Relaxed surfaces of Ba2Ag8Pt3Cd6 (R-3m)

Miller indices refer to the conventional cell with roughly a = 9.8 Å, c = 14.4 Å. A slab's termination, or an adsorbate's site, needn't be the most stable one. Unless it was free, the lattice is the bulk crystal's, which may come from another functional.

A (10-11) slab with O added as an adsorbate (16 Ag, 4 Ba, 12 Cd, 1 O and 6 Pt atoms), relaxed in RPBE with the first 23 atoms held:
39
Lattice="7.621 0 0 1.8787 15.1258 0 0 0 23.3172" pbc="T T F"
Pt 1.207 7.832 7.197
Ba 6.477 5.717 7.712
Cd 5.875 1.683 7.827
Cd 2.445 5.49 7.827
Ba 7.181 13.112 7.824
Cd 6.622 9.284 7.87
Cd 3.282 13.136 7.885
Ag 1.835 10.378 8.247
Ag 2.841 0.562 8.251
Ag 0.942 2.756 8.286
Ag 3.788 8.146 8.32
Cd 3.777 3.331 9.374
Cd 4.643 10.842 9.444
Ag 1.879 15.124 9.597
Ag 8.498 7.552 9.922
Pt 4.807 0.804 10.308
Ag 6.585 3.079 10.389
Pt 1.409 4.611 10.409
Ag 3.854 6.143 10.428
Ag 7.524 10.616 10.419
Pt 2.348 12.174 10.409
Ag 4.794 13.733 10.399
Pt 5.632 8.418 10.509
Ag 1.938 1.652 10.882
Ag 2.808 9.305 11.22
Cd 7.689 13.516 11.321
Cd 6.668 5.92 11.471
Ag 6.682 1.061 12.468
Ag 1.86 6.445 12.512
Ag 7.585 8.609 12.571
Ag 2.892 13.965 12.568
Cd 4.486 7.545 12.944
Cd 5.723 15.074 12.931
Cd 8.007 3.721 12.971
Cd 1.556 11.369 12.986
Ba 3.971 3.506 13.092
Ba 5.379 11.174 13.41
Pt 1.638 1.388 13.607
O 7.488 10.453 13.939

A (10-11) slab with O added as an adsorbate (16 Ag, 4 Ba, 12 Cd, 1 O and 6 Pt atoms), relaxed in RPBE with the first 23 atoms held:
39
Lattice="7.621 0 0 1.8787 15.1258 0 0 0 23.3172" pbc="T T F"
Pt 1.207 7.832 7.197
Ba 6.477 5.717 7.712
Cd 5.875 1.683 7.827
Cd 2.445 5.49 7.827
Ba 7.181 13.112 7.824
Cd 6.622 9.284 7.87
Cd 3.282 13.136 7.885
Ag 1.835 10.378 8.247
Ag 2.841 0.562 8.251
Ag 0.942 2.756 8.286
Ag 3.788 8.146 8.32
Cd 3.777 3.331 9.374
Cd 4.643 10.842 9.444
Ag 1.879 15.124 9.597
Ag 8.498 7.552 9.922
Pt 4.807 0.804 10.308
Ag 6.585 3.079 10.389
Pt 1.409 4.611 10.409
Ag 3.854 6.143 10.428
Ag 7.524 10.616 10.419
Pt 2.348 12.174 10.409
Ag 4.794 13.733 10.399
Pt 5.632 8.418 10.509
Ag 1.938 1.662 10.892
Ag 2.817 9.213 11.193
Cd 7.676 13.499 11.358
Cd 6.656 5.921 11.453
Ag 6.667 1.075 12.475
Ag 1.924 6.473 12.503
Ag 2.868 14.003 12.524
Ag 7.657 8.677 12.602
Cd 1.551 11.249 12.919
Cd 5.718 15.115 12.936
Cd 7.998 3.744 12.975
Ba 3.958 3.547 13.083
Cd 4.517 7.546 13.088
Ba 5.288 11.122 13.368
Pt 1.61 1.399 13.617
O 5.844 8.999 13.991

A (10-11) slab (16 Ag, 4 Ba, 12 Cd and 6 Pt atoms), relaxed in RPBE with the first 23 atoms held:
38
Lattice="7.621 0 0 1.8787 15.1258 0 0 0 23.3172" pbc="T T F"
Pt 1.207 7.832 7.197
Ba 6.477 5.717 7.712
Cd 5.875 1.683 7.827
Cd 2.445 5.49 7.827
Ba 7.181 13.112 7.824
Cd 6.622 9.284 7.87
Cd 3.282 13.136 7.885
Ag 1.835 10.378 8.247
Ag 2.841 0.562 8.251
Ag 0.942 2.756 8.286
Ag 3.788 8.146 8.32
Cd 3.777 3.331 9.374
Cd 4.643 10.842 9.444
Ag 1.879 15.124 9.597
Ag 8.498 7.552 9.922
Pt 4.807 0.804 10.308
Ag 6.585 3.079 10.389
Pt 1.409 4.611 10.409
Ag 3.854 6.143 10.428
Ag 7.524 10.616 10.419
Pt 2.348 12.174 10.409
Ag 4.794 13.733 10.399
Pt 5.632 8.418 10.509
Ag 1.941 1.662 10.888
Ag 2.817 9.22 11.201
Cd 6.669 5.895 11.443
Cd 7.685 13.516 11.373
Ag 6.666 1.079 12.479
Ag 1.873 6.467 12.519
Ag 7.606 8.654 12.549
Ag 2.858 13.983 12.549
Cd 1.414 11.207 12.915
Cd 5.706 15.058 12.949
Cd 8.008 3.731 12.98
Cd 4.56 7.532 12.983
Ba 5.12 11.231 12.979
Ba 3.965 3.507 13.097
Pt 1.628 1.392 13.611

A (10-11) slab with CO added as an adsorbate (16 Ag, 4 Ba, 1 C, 12 Cd, 1 O and 6 Pt atoms), relaxed in RPBE with the first 23 atoms held:
40
Lattice="7.621 0 0 1.8787 15.1258 0 0 0 23.3172" pbc="T T F"
Pt 1.207 7.832 7.197
Ba 6.477 5.717 7.712
Cd 5.875 1.683 7.827
Cd 2.445 5.49 7.827
Ba 7.181 13.112 7.824
Cd 6.622 9.284 7.87
Cd 3.282 13.136 7.885
Ag 1.835 10.378 8.247
Ag 2.841 0.562 8.251
Ag 0.942 2.756 8.286
Ag 3.788 8.146 8.32
Cd 3.777 3.331 9.374
Cd 4.643 10.842 9.444
Ag 1.879 15.124 9.597
Ag 8.498 7.552 9.922
Pt 4.807 0.804 10.308
Ag 6.585 3.079 10.389
Pt 1.409 4.611 10.409
Ag 3.854 6.143 10.428
Ag 7.524 10.616 10.419
Pt 2.348 12.174 10.409
Ag 4.794 13.733 10.399
Pt 5.632 8.418 10.509
Ag 1.892 1.649 11.051
Ag 2.812 9.23 11.211
Cd 6.675 5.905 11.442
Cd 7.687 13.516 11.373
Ag 6.731 1.088 12.45
Ag 1.878 6.477 12.518
Ag 7.602 8.664 12.548
Ag 2.874 14.074 12.496
Cd 1.413 11.223 12.919
Cd 5.698 15.1 12.901
Cd 8.025 3.731 12.954
Cd 4.564 7.542 12.983
Ba 5.121 11.259 12.992
Ba 4.049 3.577 13.103
Pt 1.639 1.415 13.87
C 1.973 1.715 15.682
O 2.152 1.877 16.826
